Relaxed structures: amorphous Ba0.8Zr0.2O1.2 on GaN

The learned potential PET-MAD made the insulator by melting and quenching. DFT then relaxed each cell, the stacks only partly.

A periodic stack with two interfaces, and hydrogen caps where the channel is cut (Ba36Ga120H18N120O63Zr9), relaxed in r2SCAN:
366
Lattice="9.5674 5.5237 0 -9.5674 5.5237 0 0 0 52.7277" pbc="T T T"
Ga 1.436 8.45 0.15
Ga -1.428 8.41 0.152
Ga -0.004 10.923 0.235
Ga -4.823 2.802 0.315
N 1.582 4.576 0.505
N -6.312 7.332 0.521
N -3.105 7.436 0.52
N -0.02 1.79 0.587
N -1.588 4.628 0.56
N 4.751 4.647 0.598
N 3.094 7.43 0.583
N 6.356 7.374 0.574
N -4.732 4.643 0.663
N -7.939 4.673 0.832
N 7.894 4.671 0.769
N 0.021 7.339 0.771
Ga -1.595 4.612 2.518
Ga 1.586 4.595 2.507
Ga 4.781 4.603 2.546
Ga -6.37 7.365 2.51
Ga -3.186 7.372 2.528
Ga -3.167 1.83 2.576
Ga 0 1.848 2.559
Ga -4.774 4.634 2.612
Ga 3.163 7.357 2.608
Ga -7.96 4.615 2.708
Ga 7.954 4.612 2.673
Ga -0.001 7.346 2.664
N 0 0 3.237
N -4.784 2.762 3.237
N -1.595 2.762 3.237
N 1.595 2.762 3.237
N 4.784 2.762 3.237
N -6.378 5.524 3.237
N -3.189 5.524 3.237
N 0 5.524 3.237
N 3.189 5.524 3.237
N 6.378 5.524 3.237
N -1.595 8.286 3.237
N 1.595 8.286 3.237
Ga 0 0 5.194
Ga -4.784 2.762 5.194
Ga -1.595 2.762 5.194
Ga 1.595 2.762 5.194
Ga 4.784 2.762 5.194
Ga -6.378 5.524 5.194
Ga -3.189 5.524 5.194
Ga 0 5.524 5.194
Ga 3.189 5.524 5.194
Ga 6.378 5.524 5.194
Ga -1.595 8.286 5.194
Ga 1.595 8.286 5.194
N -3.189 1.841 5.835
N 0 1.841 5.835
N 3.189 1.841 5.835
N -7.973 4.603 5.835
N -4.784 4.603 5.835
N -1.595 4.603 5.835
N 1.595 4.603 5.835
N 4.784 4.603 5.835
N 7.973 4.603 5.835
N -3.189 7.365 5.835
N 0 7.365 5.835
N 3.189 7.365 5.835
Ga -3.189 1.841 7.792
Ga 0 1.841 7.792
Ga 3.189 1.841 7.792
Ga -7.973 4.603 7.792
Ga -4.784 4.603 7.792
Ga -1.595 4.603 7.792
Ga 1.595 4.603 7.792
Ga 4.784 4.603 7.792
Ga 7.973 4.603 7.792
Ga -3.189 7.365 7.792
Ga 0 7.365 7.792
Ga 3.189 7.365 7.792
N 0 0 8.432
N -4.784 2.762 8.432
N -1.595 2.762 8.432
N 1.595 2.762 8.432
N 4.784 2.762 8.432
N -6.378 5.524 8.432
N -3.189 5.524 8.432
N 0 5.524 8.432
N 3.189 5.524 8.432
N 6.378 5.524 8.432
N -1.595 8.286 8.432
N 1.595 8.286 8.432
Ga 0 0 10.389
Ga -4.784 2.762 10.389
Ga -1.595 2.762 10.389
Ga 1.595 2.762 10.389
Ga 4.784 2.762 10.389
Ga -6.378 5.524 10.389
Ga -3.189 5.524 10.389
Ga 0 5.524 10.389
Ga 3.189 5.524 10.389
Ga 6.378 5.524 10.389
Ga -1.595 8.286 10.389
Ga 1.595 8.286 10.389
N -3.189 1.841 11.029
N 0 1.841 11.029
N 3.189 1.841 11.029
N -7.973 4.603 11.029
N -4.784 4.603 11.029
N -1.595 4.603 11.029
N 1.595 4.603 11.029
N 4.784 4.603 11.029
N 7.973 4.603 11.029
N -3.189 7.365 11.029
N 0 7.365 11.029
N 3.189 7.365 11.029
H -3.189 1.841 12.049
H 0 1.841 12.049
H 3.189 1.841 12.049
H -7.973 4.603 12.049
H -1.595 4.603 12.049
H 4.784 4.603 12.049
H -3.189 7.365 12.049
H 0 7.365 12.049
H 3.189 7.365 12.049
H -3.189 1.841 16.009
H 0 1.841 16.009
H 3.189 1.841 16.009
H -7.973 4.603 16.009
H -1.595 4.603 16.009
H 4.784 4.603 16.009
H -3.189 7.365 16.009
H 0 7.365 16.009
H 3.189 7.365 16.009
N -3.189 1.841 17.029
N 0 1.841 17.029
N 3.189 1.841 17.029
N -7.973 4.603 17.029
N -4.784 4.603 17.029
N -1.595 4.603 17.029
N 1.595 4.603 17.029
N 4.784 4.603 17.029
N 7.973 4.603 17.029
N -3.189 7.365 17.029
N 0 7.365 17.029
N 3.189 7.365 17.029
Ga 0 0 17.669
Ga -4.784 2.762 17.669
Ga -1.595 2.762 17.669
Ga 1.595 2.762 17.669
Ga 4.784 2.762 17.669
Ga -6.378 5.524 17.669
Ga -3.189 5.524 17.669
Ga 0 5.524 17.669
Ga 3.189 5.524 17.669
Ga 6.378 5.524 17.669
Ga -1.595 8.286 17.669
Ga 1.595 8.286 17.669
N 0 0 19.626
N -4.784 2.762 19.626
N -1.595 2.762 19.626
N 1.595 2.762 19.626
N 4.784 2.762 19.626
N -6.378 5.524 19.626
N -3.189 5.524 19.626
N 0 5.524 19.626
N 3.189 5.524 19.626
N 6.378 5.524 19.626
N -1.595 8.286 19.626
N 1.595 8.286 19.626
Ga -3.189 1.841 20.266
Ga 0 1.841 20.266
Ga 3.189 1.841 20.266
Ga -7.973 4.603 20.266
Ga -4.784 4.603 20.266
Ga -1.595 4.603 20.266
Ga 1.595 4.603 20.266
Ga 4.784 4.603 20.266
Ga 7.973 4.603 20.266
Ga -3.189 7.365 20.266
Ga 0 7.365 20.266
Ga 3.189 7.365 20.266
N -3.189 1.841 22.223
N 0 1.841 22.223
N 3.189 1.841 22.223
N -7.973 4.603 22.223
N -4.784 4.603 22.223
N -1.595 4.603 22.223
N 1.595 4.603 22.223
N 4.784 4.603 22.223
N 7.973 4.603 22.223
N -3.189 7.365 22.223
N 0 7.365 22.223
N 3.189 7.365 22.223
Ga 0 0 22.863
Ga -4.784 2.762 22.863
Ga -1.595 2.762 22.863
Ga 1.595 2.762 22.863
Ga 4.784 2.762 22.863
Ga -6.378 5.524 22.863
Ga -3.189 5.524 22.863
Ga 0 5.524 22.863
Ga 3.189 5.524 22.863
Ga 6.378 5.524 22.863
Ga -1.595 8.286 22.863
Ga 1.595 8.286 22.863
N 0 0 24.82
N -4.784 2.762 24.82
N -1.595 2.762 24.82
N 1.595 2.762 24.82
N 4.784 2.762 24.82
N -6.378 5.524 24.82
N -3.189 5.524 24.82
N 0 5.524 24.82
N 3.189 5.524 24.82
N 6.378 5.524 24.82
N -1.595 8.286 24.82
N 1.595 8.286 24.82
Ga -0.031 1.829 25.448
Ga -3.189 1.885 25.427
Ga 1.589 4.635 25.398
Ga 4.774 4.6 25.36
Ga -6.348 7.332 25.413
Ga -1.592 4.61 25.536
Ga -3.205 7.354 25.515
Ga 3.174 7.354 25.547
Ga -1.562 10.11 25.456
Ga 1.609 10.117 25.504
Ga -4.782 4.59 25.556
Ga -0.009 7.368 25.551
N 1.606 4.593 27.321
N 4.853 4.642 27.265
N 0.007 1.842 27.417
N -3.15 1.896 27.365
N -6.35 7.296 27.359
N 1.627 10.09 27.432
N -4.789 4.509 27.534
N -1.571 4.61 27.492
N 3.119 7.242 27.533
N -3.318 7.358 27.467
N -0.092 7.374 27.536
N -1.544 10.152 27.453
Ga 1.645 2.748 27.582
Ga 6.411 5.583 27.622
Ga 4.667 2.885 28.039
Ga 3.234 5.311 28.087
Ga -9.462 5.528 28.137
Ga -1.59 2.777 28.19
Ga -6.373 5.468 28.197
Ga -3.197 5.491 28.215
Ga 0.058 5.494 28.176
Ga 4.76 8.14 28.2
Ga -1.754 8.303 28.166
Ga 1.539 8.277 28.212
O 3.585 3.815 29.406
O 0.276 0.193 29.934
O 0.612 5.35 29.91
O 4.928 7.416 29.854
O -2.345 8.547 29.888
O -1.512 2.529 29.986
O -3.108 5.535 30.027
O -6.452 5.745 29.996
O 1.473 8.478 30.029
Ba 0.947 2.674 30.724
Ba 7.444 5.4 30.856
Ba -4.627 7.034 31.223
Ba -0.854 6.988 31.241
Ba 2.846 6.674 31.282
Zr -7.932 4.68 31.403
Ba -3.394 3.318 31.585
O -0.082 9.633 32.346
O 3.078 9.226 32.424
O 1.683 0.978 32.52
O 6.246 6.349 32.91
O -2.746 6.5 33.162
O 1.756 6.245 33.581
O -1.461 3.664 33.855
Ba -0.717 0.914 34.002
Ba 5.67 4.503 34.526
Zr -2.436 5.2 34.646
Ba -0.01 8.079 34.571
Ba 3.77 7.9 34.689
Ba -6.707 6.195 34.865
Ba 1.128 4.239 34.968
O 3.518 2.995 35.227
O -4.221 4.716 35.442
O 8.006 4.639 35.521
O -1.024 5.915 35.851
O 0.595 1.422 36.246
O 1.882 8.57 36.208
O 4.732 6.047 36.47
Ba -2.503 1.601 37.094
Ba 4.372 3.592 37.557
Ba 0.203 10.128 37.575
Ba -4.619 5.156 38.09
Ba 2.663 6.844 38.145
O -2.421 3.886 38.582
Ba -1.292 6.125 38.614
O -3.4 7.544 38.591
Ba 0.741 2.146 39.068
O 2.478 4.141 39.141
O 7.875 5.994 39.079
O -7.222 5.609 39.186
O 4.038 8.48 39.402
O 1.165 8.382 39.727
Zr -6.913 4.055 40.383
Ba -2.592 9.191 40.448
Ba -3.236 2.488 40.591
O -1.686 6.813 41.166
O -4.811 4.883 41.352
Ba 3.29 3.755 41.604
O 0.436 2.008 41.764
O 5.203 5.696 41.786
Zr -3.342 6.008 42.119
O -4.056 7.913 42.273
O 2.016 9.448 42.323
O -1.992 4.186 42.419
Ba 0.503 7.193 42.438
Zr -0.212 3.456 42.885
O 1.258 4.753 42.928
Ba -9.169 5.487 43.53
Zr 5.529 5.732 43.727
Ba -5.661 4.132 44.054
O -3.678 5.753 44.117
O 7.334 5.106 44.245
O -0.294 2.663 44.731
O 4.285 4.53 44.698
O -0.757 7.157 44.746
O 5.296 7.375 44.823
Ba -3.345 8.14 44.934
O -7.164 6.072 45.292
O 1.228 9.084 45.506
Ba -1.798 4.94 45.602
Ba 2.081 2.888 45.9
Ba -1.99 1.351 46.409
Zr -0.094 7.825 46.538
Ba 3.548 6.244 46.607
Zr -7.817 4.968 46.926
O -1.988 7.454 47.246
O 1.007 6.444 47.426
O -1.777 3.456 47.711
O 1.112 1.201 47.78
O -6.295 4.275 47.931
O 0.215 9.416 48.006
O 3.573 4.045 48.281
O 5.395 6.331 48.374
Ba 0.392 4.156 49.244
Ba -3.619 3.382 49.377
Ba -6.099 6.761 49.527
Zr 4.718 4.927 49.684
Ba -2.062 7.556 49.734
Ba 1.891 8.147 49.669
Ba -0.5 0.571 49.808
O 4.921 3.046 50.739
O -3.429 5.643 50.747
O 1.493 2.286 50.79
O -1.553 2.749 50.782
O 6.569 5.295 50.816
O 3.383 5.907 50.816
O -0.028 6.128 50.841
O -6.602 4.628 51.049
O -0.024 9.265 51.574
Ga -3.17 5.558 52.542
Ga 1.599 2.673 52.56
Ga -1.579 2.791 52.582
Ga 4.834 2.82 52.577
Ga 6.363 5.515 52.621
Ga -0.012 5.594 52.59
Ga 3.161 5.561 52.634
Ga -6.378 5.427 52.675

A periodic stack with two interfaces, and hydrogen caps where the channel is cut (Ba36Ga120H18N120O63Zr9), relaxed in r2SCAN:
366
Lattice="9.5674 5.5237 0 -9.5674 5.5237 0 0 0 53.2978" pbc="T T T"
Ga -4.939 2.896 0.191
Ga -6.362 5.39 0.203
Ga 1.735 8.428 0.174
Ga -1.541 8.335 0.283
N -0.102 1.772 0.505
N 1.609 4.515 0.53
N 0.085 7.38 0.544
N 6.276 7.414 0.549
N -1.572 4.628 0.634
N 4.758 4.603 0.568
N -6.394 7.292 0.591
N -3.172 7.414 0.594
N 7.913 4.633 0.702
N -8.013 4.664 0.809
N -4.674 4.693 0.782
N 3.165 7.319 0.755
Ga -3.193 1.845 2.542
Ga -0.014 1.835 2.502
Ga 1.603 4.584 2.511
Ga 4.781 4.607 2.525
Ga 3.181 1.845 2.557
Ga -1.592 4.6 2.565
Ga 7.963 4.629 2.628
Ga 0.022 7.348 2.595
Ga -3.209 7.365 2.584
Ga -7.986 4.619 2.696
Ga -4.762 4.618 2.679
Ga 3.19 7.342 2.66
N 0 0 3.237
N -4.784 2.762 3.237
N -1.595 2.762 3.237
N 1.595 2.762 3.237
N 4.784 2.762 3.237
N -6.378 5.524 3.237
N -3.189 5.524 3.237
N 0 5.524 3.237
N 3.189 5.524 3.237
N 6.378 5.524 3.237
N -1.595 8.286 3.237
N 1.595 8.286 3.237
Ga 0 0 5.194
Ga -4.784 2.762 5.194
Ga -1.595 2.762 5.194
Ga 1.595 2.762 5.194
Ga 4.784 2.762 5.194
Ga -6.378 5.524 5.194
Ga -3.189 5.524 5.194
Ga 0 5.524 5.194
Ga 3.189 5.524 5.194
Ga 6.378 5.524 5.194
Ga -1.595 8.286 5.194
Ga 1.595 8.286 5.194
N -3.189 1.841 5.835
N 0 1.841 5.835
N 3.189 1.841 5.835
N -7.973 4.603 5.835
N -4.784 4.603 5.835
N -1.595 4.603 5.835
N 1.595 4.603 5.835
N 4.784 4.603 5.835
N 7.973 4.603 5.835
N -3.189 7.365 5.835
N 0 7.365 5.835
N 3.189 7.365 5.835
Ga -3.189 1.841 7.792
Ga 0 1.841 7.792
Ga 3.189 1.841 7.792
Ga -7.973 4.603 7.792
Ga -4.784 4.603 7.792
Ga -1.595 4.603 7.792
Ga 1.595 4.603 7.792
Ga 4.784 4.603 7.792
Ga 7.973 4.603 7.792
Ga -3.189 7.365 7.792
Ga 0 7.365 7.792
Ga 3.189 7.365 7.792
N 0 0 8.432
N -4.784 2.762 8.432
N -1.595 2.762 8.432
N 1.595 2.762 8.432
N 4.784 2.762 8.432
N -6.378 5.524 8.432
N -3.189 5.524 8.432
N 0 5.524 8.432
N 3.189 5.524 8.432
N 6.378 5.524 8.432
N -1.595 8.286 8.432
N 1.595 8.286 8.432
Ga 0 0 10.389
Ga -4.784 2.762 10.389
Ga -1.595 2.762 10.389
Ga 1.595 2.762 10.389
Ga 4.784 2.762 10.389
Ga -6.378 5.524 10.389
Ga -3.189 5.524 10.389
Ga 0 5.524 10.389
Ga 3.189 5.524 10.389
Ga 6.378 5.524 10.389
Ga -1.595 8.286 10.389
Ga 1.595 8.286 10.389
N -3.189 1.841 11.029
N 0 1.841 11.029
N 3.189 1.841 11.029
N -7.973 4.603 11.029
N -4.784 4.603 11.029
N -1.595 4.603 11.029
N 1.595 4.603 11.029
N 4.784 4.603 11.029
N 7.973 4.603 11.029
N -3.189 7.365 11.029
N 0 7.365 11.029
N 3.189 7.365 11.029
H -3.189 1.841 12.049
H 0 1.841 12.049
H 3.189 1.841 12.049
H -7.973 4.603 12.049
H -1.595 4.603 12.049
H 4.784 4.603 12.049
H -3.189 7.365 12.049
H 0 7.365 12.049
H 3.189 7.365 12.049
H -3.189 1.841 16.009
H 0 1.841 16.009
H 3.189 1.841 16.009
H -7.973 4.603 16.009
H -1.595 4.603 16.009
H 4.784 4.603 16.009
H -3.189 7.365 16.009
H 0 7.365 16.009
H 3.189 7.365 16.009
N -3.189 1.841 17.029
N 0 1.841 17.029
N 3.189 1.841 17.029
N -7.973 4.603 17.029
N -4.784 4.603 17.029
N -1.595 4.603 17.029
N 1.595 4.603 17.029
N 4.784 4.603 17.029
N 7.973 4.603 17.029
N -3.189 7.365 17.029
N 0 7.365 17.029
N 3.189 7.365 17.029
Ga 0 0 17.669
Ga -4.784 2.762 17.669
Ga -1.595 2.762 17.669
Ga 1.595 2.762 17.669
Ga 4.784 2.762 17.669
Ga -6.378 5.524 17.669
Ga -3.189 5.524 17.669
Ga 0 5.524 17.669
Ga 3.189 5.524 17.669
Ga 6.378 5.524 17.669
Ga -1.595 8.286 17.669
Ga 1.595 8.286 17.669
N 0 0 19.626
N -4.784 2.762 19.626
N -1.595 2.762 19.626
N 1.595 2.762 19.626
N 4.784 2.762 19.626
N -6.378 5.524 19.626
N -3.189 5.524 19.626
N 0 5.524 19.626
N 3.189 5.524 19.626
N 6.378 5.524 19.626
N -1.595 8.286 19.626
N 1.595 8.286 19.626
Ga -3.189 1.841 20.266
Ga 0 1.841 20.266
Ga 3.189 1.841 20.266
Ga -7.973 4.603 20.266
Ga -4.784 4.603 20.266
Ga -1.595 4.603 20.266
Ga 1.595 4.603 20.266
Ga 4.784 4.603 20.266
Ga 7.973 4.603 20.266
Ga -3.189 7.365 20.266
Ga 0 7.365 20.266
Ga 3.189 7.365 20.266
N -3.189 1.841 22.223
N 0 1.841 22.223
N 3.189 1.841 22.223
N -7.973 4.603 22.223
N -4.784 4.603 22.223
N -1.595 4.603 22.223
N 1.595 4.603 22.223
N 4.784 4.603 22.223
N 7.973 4.603 22.223
N -3.189 7.365 22.223
N 0 7.365 22.223
N 3.189 7.365 22.223
Ga 0 0 22.863
Ga -4.784 2.762 22.863
Ga -1.595 2.762 22.863
Ga 1.595 2.762 22.863
Ga 4.784 2.762 22.863
Ga -6.378 5.524 22.863
Ga -3.189 5.524 22.863
Ga 0 5.524 22.863
Ga 3.189 5.524 22.863
Ga 6.378 5.524 22.863
Ga -1.595 8.286 22.863
Ga 1.595 8.286 22.863
N 0 0 24.82
N -4.784 2.762 24.82
N -1.595 2.762 24.82
N 1.595 2.762 24.82
N 4.784 2.762 24.82
N -6.378 5.524 24.82
N -3.189 5.524 24.82
N 0 5.524 24.82
N 3.189 5.524 24.82
N 6.378 5.524 24.82
N -1.595 8.286 24.82
N 1.595 8.286 24.82
Ga -3.176 1.857 25.37
Ga 4.787 4.576 25.351
Ga 3.178 7.378 25.355
Ga -0.004 1.836 25.535
Ga 3.188 1.841 25.489
Ga -7.982 4.61 25.515
Ga -4.785 4.599 25.532
Ga -1.583 4.604 25.53
Ga 1.588 4.605 25.476
Ga 7.976 4.608 25.504
Ga -3.187 7.357 25.485
Ga 0.008 7.378 25.508
N 3.172 7.366 27.241
N -3.152 1.873 27.256
N 4.789 4.477 27.252
N 1.658 4.656 27.449
N -3.186 7.315 27.432
N -6.374 7.359 27.439
N 0.003 1.853 27.519
N -8.002 4.628 27.471
N -1.523 4.614 27.511
N 7.893 4.649 27.491
N 0.031 7.454 27.469
N -4.789 4.522 27.596
Ga 3.339 5.565 27.777
Ga 6.213 5.596 27.817
Ga 4.782 8.078 27.945
Ga -1.648 2.732 28.145
Ga 1.607 2.802 28.113
Ga -6.43 5.535 28.145
Ga -4.759 8.245 28.052
Ga -1.626 8.3 28.099
Ga 1.714 8.307 28.103
Ga -3.136 5.499 28.182
Ga 0.079 5.626 28.16
Ga 9.537 5.53 28.267
O 4.815 6.31 29.172
O 2.433 8.258 29.818
O -2.189 2.561 29.895
O 4.822 2.924 29.945
O 1.801 3.036 29.929
O -1.804 8.276 29.92
O -3.081 5.572 30.023
O -6.471 5.809 29.988
O 0.362 5.848 29.955
O -0.222 10.833 30.056
Ba 6.927 5.537 30.904
Ba 2.731 5.578 30.938
Zr 3.305 2.073 30.96
Ba -4.98 4.034 30.992
Ba -0.856 4.157 31.2
Ba 0.392 8.633 31.195
Zr -2.948 7.289 31.332
O -4.763 6.674 32.156
O -2.734 8.969 32.471
O 2.75 3.216 32.554
O -1.838 6.2 32.624
O 4.889 6.275 32.782
O 1.862 6.973 33.128
O -5.375 3.678 33.759
Zr 3.671 7.318 33.896
Ba 5.035 3.843 34.108
Ba -3.848 5.579 34.429
Ba -0.14 6.432 34.598
Ba 1.638 2.256 34.66
O -1.963 3.901 35.231
O -5.636 7.463 35.454
Ba 6.873 7.077 35.716
O 3.973 6.702 35.757
O -0.079 0.525 36.018
O 0.702 4.308 36.126
O 6.933 4.342 36.457
O 0.439 8.263 36.482
Zr -0.695 9.889 36.843
Ba 2.953 9.067 37.029
Zr -1.204 4.361 37.118
O -2.43 5.921 37.279
Ba 2.286 5.493 37.678
Ba -4.734 7.129 37.751
O -1.989 2.704 37.923
Ba 1.056 1.879 38.232
O -6.621 5.636 38.321
O -0.046 4.952 38.803
O -0.734 10.114 38.808
O 3.305 3.58 39.03
Ba 6.045 4.682 39.036
O 3.553 7.971 39.193
Ba -1.159 7.287 39.315
Ba -3.536 3.249 39.968
O -3.971 8.047 40.332
O 1.533 1.775 40.616
Ba -7.223 4.552 40.663
O 6.123 6.5 40.691
Zr 3.501 2.458 40.881
Ba 3.646 6.185 41.113
Ba -0.905 0.663 41.454
Ba 0.346 4.402 41.584
O -0.789 6.752 41.591
O -5.69 6.238 41.908
O 3.041 3.818 42.223
O 0.728 10.323 42.645
O -2.713 3.987 42.773
Ba -3.099 6.66 42.787
O 2.742 7.454 42.901
O -0.301 2.382 43.092
Ba 0.285 8.068 43.596
Ba -7.635 6.637 43.859
Ba -4.941 3.449 43.978
Zr -1.385 3.526 44.345
O -0.096 4.995 44.353
Ba 2.634 5.571 44.733
O -2.554 7.726 45.168
O -6.007 5.367 45.41
O 4.613 6.801 45.605
O -2.814 4.335 45.839
O -1.191 2.233 45.942
O 1.325 7.331 45.99
Ba 6.23 5.175 46.504
Ba -0.812 6.386 46.623
Ba -4.228 6.607 46.67
Ba 3.17 8.69 46.888
Zr -2.239 3.13 47.471
O 4.994 3.492 48.132
O 6.785 6.935 48.337
O -0.749 3.806 48.639
O -3.406 4.4 48.811
O -1.376 6.777 49.207
O 2.994 8.81 49.282
Ba 2.806 3.892 49.954
Zr -1.716 4.996 50.12
Ba -2.976 8.764 50.079
Ba -0.661 1.199 50.224
Ba -5.538 5.421 50.221
Ba 5.166 7.462 50.288
Ba 1.036 7.761 50.389
O 1.511 2.196 51.321
O -1.92 3.062 51.349
O 4.558 2.678 51.37
O -0.118 5.494 51.372
O -3.244 5.636 51.431
O 6.626 5.556 51.379
O 3.121 5.977 51.392
O 0.043 9.94 51.641
O -6.266 3.788 52.209
Ga 1.552 2.615 53.1
Ga -1.684 2.82 53.161
Ga 4.722 2.758 53.173
Ga 0.029 5.455 53.185
Ga 3.172 5.547 53.171
Ga 6.349 5.534 53.17
Ga -0.028 10.899 53.232
Ga -3.135 5.565 53.259
